Relaxed structures: amorphous SiO2/HfO2 with an oxide layer of 75% Ti and 25% Pa

Each slab has the added oxide between SiO2 below and HfO2 above. Learned potentials melted, quenched and relaxed it. DFT then relaxed only its middle, for up to 12 steps.

A slab (Hf24O113Pa2Si24Ti6), relaxed in r2SCAN:
169
Lattice="10.5 0 0 0 10.5 0 0 0 29" pbc="T T F"
O 6.755 5.609 5.288
O 3.919 6.022 5.279
O 9.316 6.219 5.296
O 10.026 8.776 5.295
O 8.464 3.611 5.463
O 1.366 6.71 5.461
O 8.96 0.891 5.677
Si 8.218 5.173 5.862
Si 10.4 7.28 5.863
O 2.693 2.35 5.975
O 5.055 3.831 6.029
Si 5.292 5.45 5.962
O 0.951 0.298 6.143
Si 9.948 10.167 6.145
Si 2.692 6.386 6.313
Si 8.991 2.382 6.382
Si 4.161 2.634 6.647
O 4.995 1.237 6.67
Si 1.38 1.749 6.741
O 0.071 2.704 6.654
O 3.12 7.67 7.207
O 5.401 6.365 7.329
O 5.299 9.043 7.281
O 2.547 5.173 7.406
O 8.339 5.241 7.481
O 10.437 7.407 7.494
O 9.418 9.768 7.643
O 8.08 2.36 7.736
Si 5.199 0.071 7.796
Si 4.609 7.704 7.864
O 3.86 3.095 8.169
O 1.715 1.569 8.304
O 6.625 0.3 8.504
Si 9.597 8.398 8.493
Si 3.162 4.442 8.734
O 3.906 0.121 8.774
O 8.208 7.57 8.762
Si 8.342 5.941 8.922
Si 7.305 1.671 8.974
Si 2.703 0.956 9.454
O 4.349 5.136 9.545
O 4.883 7.599 9.467
O 6.108 2.573 9.625
O 6.92 5.665 9.648
O 9.503 5.294 9.809
O 10.431 8.807 9.832
O 2.054 4.233 9.92
Si 5.458 6.176 10.033
O 8.315 1.245 10.111
O 3.499 2.017 10.402
O 1.836 10.474 10.366
Si 5.059 2.182 10.82
Si 0.552 9.738 11.035
O 9.709 3.038 11.292
Si 9.62 4.656 11.313
O 5.464 0.764 11.464
Si 9.016 1.587 11.508
O 10.062 0.368 11.631
Si 1.939 4.33 11.557
O 5.504 6.061 11.671
O 6.453 8.601 11.735
O 5.161 3.374 11.913
O 0.571 5.133 11.88
O 9.247 7.775 11.903
O 3.18 5.13 12.247
O 8.376 5.146 12.198
O 1.906 2.914 12.358
O 1.172 9.078 12.419
Si 4.752 4.826 12.461
O 8 1.632 12.763
Pa 7.811 7.133 12.824
Pa 5.674 9.877 13.008
O 7.794 9.386 13.83
Si 1.809 2.517 13.926
O 3.433 9.962 13.913
O 1.074 1.026 13.967
O 5.3 4.924 13.982
O 5.774 7.666 14.132
Ti 1.489 9.801 14.061
O 5.658 1.04 14.332
Hf 7.442 2.159 14.63
O 3.197 2.327 14.709
O 0.946 3.634 14.717
O 9.14 6.514 14.713
O 8.535 3.764 14.78
O 10.229 9.179 14.996
Si 8.703 9.768 15.11
Ti 5.301 6.321 15.171
O 8.547 0.806 15.535
Hf 10.013 4.688 15.521
Hf 3.882 0.638 15.597
O 3.637 6.466 15.895
O 0.861 6.452 15.972
O 2.194 9.896 16.075
Ti 9.562 7.42 16.236
O 6.662 2.85 16.421
O 6.644 6.162 16.382
O 8.108 8.829 16.366
O 5.316 10.083 16.469
Ti 2.29 6.306 17.013
O 9.232 6.002 17.309
O 0.01 3.856 17.37
O 3.23 1.532 17.468
O 10.451 8.421 17.698
O 0.501 1.012 17.935
O 5.27 4.532 17.906
O 5.291 7.902 17.866
Hf 6.607 9.538 17.852
Hf 1.485 9.698 17.894
Hf 1.603 2.751 18.117
Ti 6.628 2.999 18.143
O 2.482 4.738 18.059
Ti 6.402 6.212 18.166
O 2.46 7.676 18.244
O 6.067 1.152 18.326
O 8.384 2.599 18.785
O 7.553 7.624 18.834
O 7.5 4.88 18.93
O 8.319 10.076 18.939
Hf 9.464 4.596 19.022
O 2.977 9.974 19.234
Hf 4.28 1.111 19.269
Hf 9.525 1.074 19.356
Hf 4.042 4.424 19.418
Hf 4.086 8.202 19.386
Hf 9.382 8.152 19.381
O 2.892 2.708 19.658
O 0.239 2.928 19.781
O 4.992 6.3 19.814
O 10.319 6.325 19.805
O 5.427 9.733 19.787
O 5.389 2.915 19.867
O 0.198 9.778 19.882
O 4.172 1.081 21.488
O 9.422 1.086 21.485
O 4.176 4.582 21.488
O 9.425 4.587 21.487
O 4.178 8.087 21.491
O 9.429 8.079 21.488
O 1.447 1.081 21.681
O 6.696 1.082 21.684
O 1.45 4.582 21.683
O 6.7 4.583 21.682
O 1.455 8.081 21.682
O 6.703 8.08 21.684
Hf 0.333 2.832 21.969
Hf 5.582 2.833 21.971
Hf 0.335 6.332 21.972
Hf 5.586 6.331 21.972
Hf 0.335 9.83 21.968
Hf 5.583 9.83 21.973
Hf 2.918 1.08 23.07
Hf 8.167 1.082 23.069
Hf 2.918 4.579 23.072
Hf 8.17 4.582 23.071
Hf 2.921 8.08 23.073
Hf 8.172 8.081 23.072
O 4.209 2.831 23.44
O 9.46 2.834 23.438
O 4.213 6.329 23.441
O 9.463 6.331 23.444
O 4.213 9.832 23.445
O 9.462 9.834 23.436
O 1.769 2.829 23.498
O 7.019 2.833 23.499
O 1.771 6.332 23.502
O 7.023 6.331 23.501
O 1.77 9.829 23.497
O 7.021 9.83 23.498

A slab (Hf24O113Pa2Si24Ti6), relaxed in r2SCAN:
169
Lattice="10.5 0 0 0 10.5 0 0 0 29" pbc="T T F"
O 10.09 9.16 5.15
O 9.346 1.275 5.234
O 10.116 6.56 5.219
O 9.196 4.045 5.366
O 2.081 8.043 5.459
Si 0.441 7.893 5.731
O 7.469 5.895 5.9
Si 9.2 10.285 5.926
Si 9.087 5.543 6.011
O 4.703 9.292 6.05
O 7.614 9.796 6.022
O 5.853 1.203 6.216
Si 9.341 2.633 6.155
O 4.55 5.86 6.206
Si 3.198 8.731 6.532
Si 6.062 10.117 6.561
O 5.995 3.833 6.677
Si 6.083 5.442 6.673
O 8.076 2.392 7.134
O 0.166 2.857 7.057
O 2.293 9.936 7.126
Si 6.465 2.39 7.159
O 10.027 10.475 7.331
Si 3.392 6.002 7.408
O 0.282 7.858 7.373
O 1.754 5.787 7.474
O 9.614 5.577 7.587
O 3.493 7.612 7.684
Si 1.002 10.329 8.025
O 6.267 6.156 8.116
Si 0.398 6.431 8.183
O 6.15 9.936 8.178
O 3.85 4.76 8.377
O 1.461 1.271 8.607
Si 0.568 2.601 8.599
O 6.029 2.026 8.677
O 1.437 3.829 9.228
Si 5.894 0.55 9.361
O 0.543 9.748 9.485
Si 6.762 5.877 9.623
O 10.011 1.962 9.69
Si 2.851 4.526 9.699
O 0.209 6.68 9.739
O 8.09 6.776 9.795
O 7.112 4.334 10.029
O 4.472 0.269 10.105
O 2.626 6.039 10.304
Si 0.136 0.553 10.406
O 6.992 0.423 10.522
O 5.686 6.337 10.729
Si 9.396 6.4 10.654
O 3.561 3.619 10.825
O 2.981 8.683 10.771
O 9.438 4.809 11.017
Si 8.044 4.018 11.345
Si 4.157 9.697 11.285
O 9.419 0.069 11.351
O 1.372 0.842 11.418
Si 2.612 7.224 11.421
O 5.5 8.798 11.547
Si 8.039 0.834 11.647
O 8.237 2.454 11.652
Si 5.392 7.251 12.009
O 9.324 7.316 11.968
O 1.335 7.376 12.362
Si 3.36 3.765 12.45
O 3.847 6.977 12.458
O 1.928 4.521 12.643
O 7.495 4.63 12.721
O 3.835 10.359 12.744
Ti 1.65 1.294 13.138
O 4.672 4.339 13.12
O 7.716 0.547 13.207
O 3.111 2.314 13.176
Si 10.423 7.233 13.154
O 6.14 7.011 13.436
O 0.226 2.386 13.544
O 10.297 5.8 13.88
Ti 0.741 4.257 14.035
Hf 6.263 4.793 14.23
O 10.3 8.46 14.192
O 1.962 0.181 14.592
Ti 4.061 10.454 14.608
Pa 8.584 1.813 14.693
Ti 5.051 7.709 14.912
O 5.677 9.681 14.888
O 6.747 2.926 14.977
O 3.424 8.764 15.139
O 1.931 4.331 15.306
O 4.476 6.004 15.257
Hf 1.249 8.92 15.436
O 9.607 3.621 15.548
O 9.904 0.577 15.741
O 7.286 5.664 15.673
O 1.711 7.033 15.719
O 4.044 1.36 16.053
O 7.345 0.816 16.21
O 5.936 7.695 16.466
Pa 2.836 5.724 16.762
Hf 6.973 9.384 16.883
O 0.996 2.38 17.036
Hf 5.905 1.958 17.063
Ti 10.089 3.796 17.282
O 0.719 9.147 17.315
Ti 2.747 1.93 17.393
O 5.903 3.866 17.398
Hf 6.781 5.843 17.506
O 3.216 3.774 17.566
Hf 10.381 0.607 17.743
O 0.807 5.102 17.723
O 5.496 10.279 17.726
O 8.639 9.888 17.935
O 8.46 4.582 18.004
O 4.772 5.889 18.162
O 1.942 0.488 18.268
O 7.633 7.586 18.267
O 9.426 2.294 18.357
O 2.275 7.21 18.63
O 4.261 1.969 18.732
O 6.764 1.91 19.006
Hf 4.656 4.147 19.177
Hf 1.576 9.013 19.236
Hf 5.103 0.276 19.636
Hf 8.196 3.335 19.612
Hf 1.058 5.844 19.632
Hf 8.642 8.693 19.578
O 10.411 7.541 19.703
O 10.306 10.044 19.825
O 6.58 4.519 19.979
O 2.944 4.758 20.021
O 3.369 9.759 20.011
O 10.083 4.488 20.082
O 6.774 9.705 20.085
O 1.421 0.843 21.688
O 4.933 0.838 21.693
O 8.433 0.842 21.69
O 1.416 6.091 21.685
O 4.932 6.088 21.687
O 8.421 6.093 21.688
O 1.422 3.567 21.879
O 4.925 3.562 21.877
O 8.422 3.566 21.881
O 1.427 8.818 21.875
O 4.93 8.815 21.88
O 8.428 8.816 21.885
Hf 3.173 4.681 22.166
Hf 6.674 4.685 22.171
Hf 10.171 4.685 22.169
Hf 3.178 9.934 22.172
Hf 6.681 9.933 22.174
Hf 10.178 9.938 22.172
Hf 1.422 2.1 23.27
Hf 4.926 2.1 23.272
Hf 8.425 2.1 23.271
Hf 4.927 7.347 23.269
Hf 8.427 7.348 23.273
Hf 1.424 7.351 23.265
O 3.175 0.809 23.639
O 6.681 0.81 23.643
O 10.178 0.809 23.646
O 3.174 6.058 23.631
O 6.676 6.058 23.645
O 10.171 6.059 23.641
O 3.174 3.249 23.697
O 6.671 3.251 23.7
O 10.173 3.252 23.698
O 3.175 8.498 23.697
O 6.675 8.5 23.702
O 10.181 8.501 23.698

A slab (Hf24O113Pa2Si24Ti6), relaxed in r2SCAN:
169
Lattice="10.5 0 0 0 10.5 0 0 0 29" pbc="T T F"
O 8.869 8.301 5.244
O 10.175 5.834 5.366
O 0.759 0.532 5.502
O 0.396 3.266 5.547
O 6.502 7.397 5.492
O 6.655 10.052 5.495
O 6.299 2.237 5.631
O 8.28 4 5.646
O 0.887 8.255 5.806
Si 10.03 7.358 5.932
Si 7.415 8.677 5.889
Si 9.808 4.388 6.04
O 5.803 4.938 6.044
Si 6.811 3.659 6.237
Si 0.844 1.93 6.352
Si 6.358 0.833 6.476
Si 0.954 9.727 6.487
Si 6.037 6.415 6.687
O 2.39 1.992 6.915
O 4.859 0.7 7.192
O 2.43 9.941 7.156
O 4.779 7.23 7.329
O 7.738 0.859 7.374
O 9.678 7.114 7.495
O 7.6 8.695 7.531
O 10.159 9.803 7.51
Si 3.263 0.778 7.626
O 10.222 1.77 7.552
O 9.866 4.404 7.655
O 6.827 3.411 7.834
O 7.197 6.24 7.845
Si 9.21 0.554 8.021
Si 8.287 7.394 8.264
O 2.878 5.903 8.396
O 4.265 3.652 8.653
Si 3.914 7.117 8.672
O 1.558 3.755 8.99
Si 10.476 4.139 9.119
O 3.104 0.734 9.227
Si 5.868 3.582 9.161
Si 2.964 4.499 9.226
O 3.024 8.241 9.412
O 9.22 0.485 9.622
O 4.975 6.768 9.82
O 8.564 7.848 9.752
O 9.782 2.983 10.007
O 6.576 4.819 9.97
O 10.197 5.483 9.961
O 5.759 2.446 10.286
Si 9.981 1.52 10.629
Si 2.57 0.614 10.742
O 1.059 1.182 10.84
O 3.049 4.81 10.838
Si 5.983 6.045 10.835
Si 2.472 8.02 10.932
O 1.056 7.312 10.996
Si 8.265 7.918 11.34
Si 0.02 6.117 11.414
O 2.486 9.584 11.436
O 6.831 7.23 11.49
O 3.731 1.326 11.586
O 6.467 0.645 11.74
Si 5.302 1.784 11.71
O 8.322 9.392 11.937
O 9.123 1.399 11.992
O 5.245 5.412 12.1
O 9.313 6.963 12.066
O 3.312 7.159 12.069
Si 3.643 5.498 12.213
Si 7.92 0.39 12.389
O 0.338 4.961 12.486
O 5.299 2.683 13.05
O 3.359 4.762 13.6
O 4.825 10.331 13.665
O 1.641 0.411 14.016
O 7.704 0.475 13.997
Pa 3.016 9.349 14.022
Ti 9.984 4.475 14.126
Ti 4.374 3.396 14.501
O 8.654 5.574 14.516
O 1.655 7.908 14.586
O 7.582 8.229 14.587
Ti 6.23 9.541 14.605
O 9.446 2.781 14.716
O 4.844 8.185 14.886
O 3.088 2.452 15.253
O 0.637 5.066 15.323
Hf 8.451 1.403 15.743
Ti 8.192 6.962 15.664
Hf 1.609 1.223 15.846
O 5.653 3.561 15.822
O 10.072 0.299 15.908
O 6.483 6.135 15.972
O 3.137 6.249 15.98
Ti 1.33 6.681 15.992
O 2.953 10.155 16.043
O 9.976 7.557 16.119
O 6.475 10.362 16.122
Ti 4.792 6.854 16.243
O 0.792 2.646 17.295
O 8.367 2.863 17.307
Hf 6.529 4.388 17.442
O 1.523 8.12 17.526
O 7.98 8.165 17.517
O 8.372 5.467 17.611
O 4.789 8.198 17.583
Pa 10.018 9.284 17.592
O 8.233 0.296 17.723
O 1.023 5.616 17.706
O 1.355 0.226 17.798
O 4.902 5.548 17.784
Hf 10.077 4.219 17.939
O 4.744 0.263 18.034
Hf 3.076 9.553 18.099
Hf 6.468 9.598 18.134
O 6.27 2.851 18.824
O 2.981 2.737 19.079
Hf 1.246 1.736 19.217
Hf 8.297 1.68 19.235
O 10.002 8.025 19.249
Hf 4.632 1.77 19.346
Hf 1.396 6.786 19.289
Hf 4.736 6.798 19.344
Hf 8.186 6.811 19.255
O 9.973 2.912 19.486
O 3.08 8.086 19.493
O 6.474 8.084 19.524
O 9.944 0.347 19.621
O 6.643 0.376 19.75
O 6.603 5.525 19.698
O 9.974 5.526 19.716
O 2.909 0.287 19.773
O 3.003 5.62 19.805
O 1.249 1.472 21.383
O 4.753 1.468 21.382
O 8.258 1.471 21.387
O 1.253 6.723 21.395
O 4.755 6.718 21.392
O 8.261 6.721 21.391
O 1.256 4.196 21.591
O 4.753 4.192 21.581
O 8.258 4.194 21.586
O 1.257 9.443 21.583
O 4.758 9.441 21.577
O 8.261 9.443 21.581
Hf 3.008 0.058 21.863
Hf 6.509 0.059 21.866
Hf 10.008 0.062 21.869
Hf 3.006 5.31 21.878
Hf 6.505 5.309 21.872
Hf 10.007 5.312 21.879
Hf 1.255 2.72 22.973
Hf 4.754 2.72 22.968
Hf 8.255 2.723 22.973
Hf 1.258 7.976 22.978
Hf 4.759 7.974 22.973
Hf 8.26 7.975 22.973
O 3.003 1.427 23.334
O 6.505 1.427 23.339
O 10.005 1.43 23.343
O 3.008 6.681 23.349
O 6.511 6.679 23.343
O 3.007 3.869 23.406
O 6.502 3.869 23.396
O 10.005 3.871 23.405
O 10.007 6.682 23.353
O 3.011 9.124 23.396
O 6.509 9.121 23.394
O 10.009 9.126 23.401

A slab (Hf24O113Pa2Si24Ti6), relaxed in r2SCAN:
169
Lattice="10.5 0 0 0 10.5 0 0 0 29" pbc="T T F"
O 4.819 0.511 5.221
O 2.461 5.691 5.385
O 5.513 8.206 5.373
O 2.208 0.648 5.549
O 7.657 6.452 5.526
O 1.726 8.403 5.488
O 7.354 10.024 5.489
O 10.147 10.12 5.461
O 3.628 3.132 5.575
O 5.112 5.533 5.562
O 10.402 6.494 5.755
Si 5.764 9.775 5.816
Si 3.611 1.467 5.898
Si 3.704 4.766 5.987
Si 6.106 6.777 5.965
Si 1.471 6.856 6.022
Si 1.202 9.896 5.968
Si 8.765 9.824 6.306
Si 8.962 6.721 6.497
O 8.879 8.307 6.902
O 5.441 9.821 7.423
O 8.666 0.412 7.495
O 3.866 1.414 7.498
O 8.414 3.063 7.643
O 3.632 4.993 7.608
O 1.766 6.825 7.631
O 6.324 6.992 7.57
O 1.096 9.805 7.572
O 8.94 5.704 7.776
Si 5.03 0.634 8.315
Si 7.987 1.631 8.292
O 6.371 1.542 8.365
Si 3.048 6.274 8.453
Si 8.961 4.293 8.573
O 4.09 7.516 8.651
O 0.04 3.918 8.934
Si 5.701 7.291 9.048
Si 0.917 10.383 9.067
O 0.898 1.528 9.254
O 10.221 9.408 9.635
O 8.548 1.715 9.75
O 4.684 0.147 9.824
O 7.959 4.405 9.838
O 2.237 9.939 9.847
O 2.687 5.707 9.885
O 6.473 8.499 9.864
O 5.852 5.963 10.009
Si 0.482 2.864 10.182
O 0.254 6.657 10.363
Si 6.597 4.688 10.69
Si 10.191 8.167 10.712
Si 3.41 10.378 10.823
O 5.581 3.405 10.855
Si 1.48 5.715 10.932
O 1.21 4.078 11.111
O 8.659 7.932 11.164
Si 7.36 8.909 11.214
Si 8.702 1.395 11.297
O 10.245 1.991 11.417
O 8.061 10.405 11.4
O 3.305 1.32 11.575
O 0.653 8.749 11.877
O 3.384 9.1 11.89
Ti 4.782 2.291 12.129
O 7.18 4.944 12.204
O 2.072 6.604 12.208
O 7.889 2.399 12.255
Si 2.062 8.236 12.468
O 6.405 8.72 12.51
O 5.623 0.922 12.966
Si 8.111 3.864 12.988
O 9.668 4.281 13.103
O 4.434 3.363 13.531
O 1.972 8.702 14.001
O 1.778 2.435 14.182
Pa 5.653 9.725 14.245
Ti 0.294 3.424 14.339
O 7.558 3.519 14.471
O 3.541 5.626 14.649
O 7.802 10.245 14.61
O 9.75 2.106 14.937
Si 4.276 4.188 14.905
O 3.537 0.254 14.954
O 6.587 8.146 15.574
O 4.132 8.352 15.589
Ti 2.462 9.177 15.644
Ti 2.589 1.637 15.673
Pa 7.855 1.89 15.75
O 5.595 4.197 15.822
O 0.666 4.562 15.766
O 5.948 0.603 16.024
O 3.158 3.596 15.969
Ti 2.315 5.58 16.031
O 1.307 0.395 16.086
O 1.694 7.302 16.072
Ti 8.154 9.137 16.123
O 9.604 8.149 16.21
O 8.862 0.283 16.905
Hf 5.296 7.682 17.207
O 3.975 5.94 17.328
O 8.914 2.995 17.437
O 3.637 1.652 17.454
Hf 0.383 7.499 17.709
O 1.737 9.201 17.697
O 6.447 2.427 17.817
Hf 5.422 4.313 17.8
O 6.972 9.13 17.773
O 4.385 9.381 17.831
O 1.062 2.305 17.924
O 1.511 5.616 17.883
O 6.52 6.014 17.854
Hf 0.266 0.33 17.989
Hf 5.317 0.638 18.058
Hf 0.053 4.114 18.198
O 9.518 6.051 18.174
O 9.88 8.976 18.723
O 3.923 3.98 19.126
Hf 2.695 2.24 19.247
Hf 8.007 2.442 19.284
Hf 2.928 5.857 19.332
O 9.27 0.869 19.371
Hf 7.917 5.803 19.35
O 4.134 7.481 19.37
Hf 2.999 9.245 19.36
Hf 8.098 9.518 19.402
O 1.483 0.45 19.7
O 4.011 0.615 19.673
O 6.725 0.607 19.715
O 9.227 4.04 19.709
O 6.658 4.161 19.702
O 1.538 7.51 19.711
O 1.458 4.028 19.807
O 7.27 7.632 19.881
O 2.671 2.323 21.435
O 2.667 5.822 21.434
O 2.672 9.336 21.436
O 7.924 2.324 21.452
O 7.919 5.827 21.452
O 7.928 9.333 21.453
O 0.141 2.324 21.639
O 5.398 2.326 21.645
O 0.139 5.823 21.635
O 5.393 5.828 21.638
O 0.144 9.325 21.64
O 5.399 9.329 21.644
Hf 1.259 0.576 21.921
Hf 6.513 0.577 21.938
Hf 1.255 4.074 21.918
Hf 6.509 4.076 21.934
Hf 1.254 7.574 21.917
Hf 6.508 7.577 21.935
Hf 3.918 2.325 23.025
Hf 9.176 2.321 23.035
Hf 3.917 5.825 23.023
Hf 9.173 5.822 23.034
Hf 3.921 9.329 23.023
Hf 9.178 9.324 23.035
O 2.628 0.58 23.396
O 7.882 0.576 23.414
O 2.624 4.077 23.392
O 7.878 4.075 23.409
O 2.625 7.578 23.386
O 7.878 7.576 23.409
O 5.068 0.576 23.457
O 10.325 0.573 23.456
O 5.064 4.078 23.453
O 10.321 4.073 23.453
O 5.063 7.576 23.454
O 10.321 7.57 23.451

A slab (Hf24O113Pa2Si24Ti6), relaxed in r2SCAN:
169
Lattice="10.5 0 0 0 10.5 0 0 0 29" pbc="T T F"
O 3.666 2.724 5.346
O 3.032 5.545 5.269
O 1.016 7.548 5.304
O 10.329 9.98 5.495
O 8.821 7.913 5.571
O 4.324 0.111 5.731
O 6.169 8.656 5.694
O 1.853 0.997 5.877
O 6.963 6.157 5.934
O 3.54 8.05 5.932
O 9.912 2.078 5.991
Si 3.625 4.202 6.036
Si 2.386 6.914 5.951
Si 10.304 8.427 5.973
Si 3.38 1.358 6.198
Si 7.364 7.682 6.238
Si 0.332 0.782 6.313
Si 4.714 9.126 6.275
O 7.902 3.769 6.423
O 5.187 4.408 6.403
O 10.488 4.592 6.715
Si 6.7 4.818 6.78
Si 9.413 3.357 6.858
O 2.556 3.998 7.259
O 1.871 6.428 7.435
O 10.494 8.426 7.603
Si 1.29 4.928 7.671
O 3.558 1.579 7.805
O 7.48 7.823 7.837
O 0.295 0.471 7.916
O 4.841 9.188 7.877
O 9.469 2.91 8.419
O 6.757 5.049 8.392
Si 10.331 9.633 8.692
O 4.723 3.605 9.019
O 8.767 9.854 9.055
Si 4.118 2.109 9.215
O 0.879 4.54 9.187
Si 7.769 8.575 9.236
Si 4.982 9.742 9.382
Si 5.697 4.743 9.572
O 5.171 0.883 9.652
Si 9.966 3.864 9.672
O 0.911 9.24 9.839
O 4.745 6.006 9.916
O 6.358 9.045 9.92
O 8.973 5.062 10.092
O 3.621 9.322 10.116
O 8.629 7.639 10.17
O 3.078 2.235 10.454
O 2.428 7.064 10.609
Si 2.206 8.68 10.627
O 10.093 2.86 10.946
O 6.301 4.138 10.968
Si 3.632 6.113 11.118
Si 9.011 6.385 11.123
O 7.793 1.616 11.532
O 3.211 4.63 11.627
Si 3.144 3.014 11.896
O 7.44 6.283 11.86
Si 9.023 2.538 12.109
O 10.192 6.491 12.087
O 2.063 9.23 12.119
Ti 6.168 1.284 12.284
Si 7.007 4.789 12.28
O 4.452 6.903 12.309
O 5.887 10.018 12.451
O 4.6 2.541 12.607
O 8.309 3.902 12.697
O 1.944 2.556 12.853
Pa 5.872 8.062 13.307
O 9.697 1.899 13.434
O 6.17 4.869 13.667
Si 2.227 9.159 13.699
O 6.651 1.724 13.931
O 7.756 7.603 14.094
O 3.826 8.963 14.095
O 1.243 8.007 14.232
O 1.871 0.127 14.288
Ti 1.003 1.719 14.256
Ti 5.171 3.235 14.544
O 8.335 10.292 14.727
O 10.035 6.007 15.188
Hf 8.292 1.739 15.312
O 3.919 4.158 15.258
O 6.087 9.032 15.252
O 4.356 1.707 15.542
Si 0.535 7.252 15.461
Ti 8.118 8.802 15.54
O 1.662 2.714 15.587
Pa 8.104 5.253 15.578
O 9.307 3.531 15.743
O 10.221 1.176 15.825
O 6.62 3.427 15.811
Hf 4.458 10.215 15.765
O 9.958 8.297 16.184
O 1.761 6.878 16.466
O 7.384 7.018 16.568
O 2.938 9.457 16.626
Hf 3.241 3.108 16.959
Hf 0.195 2.543 17.199
O 7.825 1.674 17.293
O 8.15 9.488 17.488
O 1.476 4.123 17.639
O 7.93 4.635 17.637
Ti 2.681 7.948 17.61
O 5.37 10.002 17.553
O 4.73 4.475 17.721
O 4.514 7.427 17.764
O 1.89 1.542 17.909
Hf 6.387 3.145 18.082
Hf 6.442 8.181 18.133
O 4.548 2.048 18.151
Ti 9.784 8.285 18.185
O 1.101 8.922 18.262
O 10.262 6.526 18.419
O 10 1.494 18.838
Hf 8.219 0.468 19.052
O 8.283 7.661 19.079
Hf 1.197 0.181 19.231
Hf 4.442 5.77 19.219
O 2.597 6.791 19.186
Hf 4.897 0.441 19.292
Hf 1.198 5.281 19.267
Hf 8.221 5.671 19.35
O 6.245 6.653 19.413
O 6.624 1.624 19.498
O 6.479 9.576 19.732
O 9.821 9.634 19.707
O 3.079 10.004 19.695
O 2.979 4.339 19.823
O 6.582 4.251 19.758
O 9.901 4.405 19.792
O 1.208 0.309 21.408
O 4.715 0.311 21.403
O 8.218 0.306 21.412
O 1.204 5.557 21.408
O 4.713 5.556 21.404
O 8.21 5.556 21.408
O 1.208 3.032 21.597
O 4.711 3.035 21.597
O 8.209 3.028 21.597
O 1.212 8.285 21.599
O 4.716 8.287 21.588
O 8.218 8.281 21.599
Hf 2.959 4.153 21.89
Hf 6.462 4.153 21.891
Hf 9.957 4.151 21.89
Hf 2.965 9.404 21.886
Hf 6.469 9.404 21.886
Hf 9.965 9.405 21.897
Hf 1.21 1.568 22.989
Hf 4.712 1.569 22.986
Hf 8.211 1.567 22.992
Hf 1.209 6.818 22.988
Hf 4.712 6.821 22.981
Hf 8.211 6.816 22.99
O 2.967 0.28 23.354
O 6.463 0.281 23.355
O 9.966 0.279 23.369
O 2.96 2.721 23.417
O 6.46 2.722 23.421
O 9.959 2.72 23.417
O 2.96 5.532 23.354
O 6.463 5.531 23.36
O 9.959 5.527 23.36
O 2.966 7.971 23.411
O 6.46 7.972 23.412
O 9.962 7.969 23.424
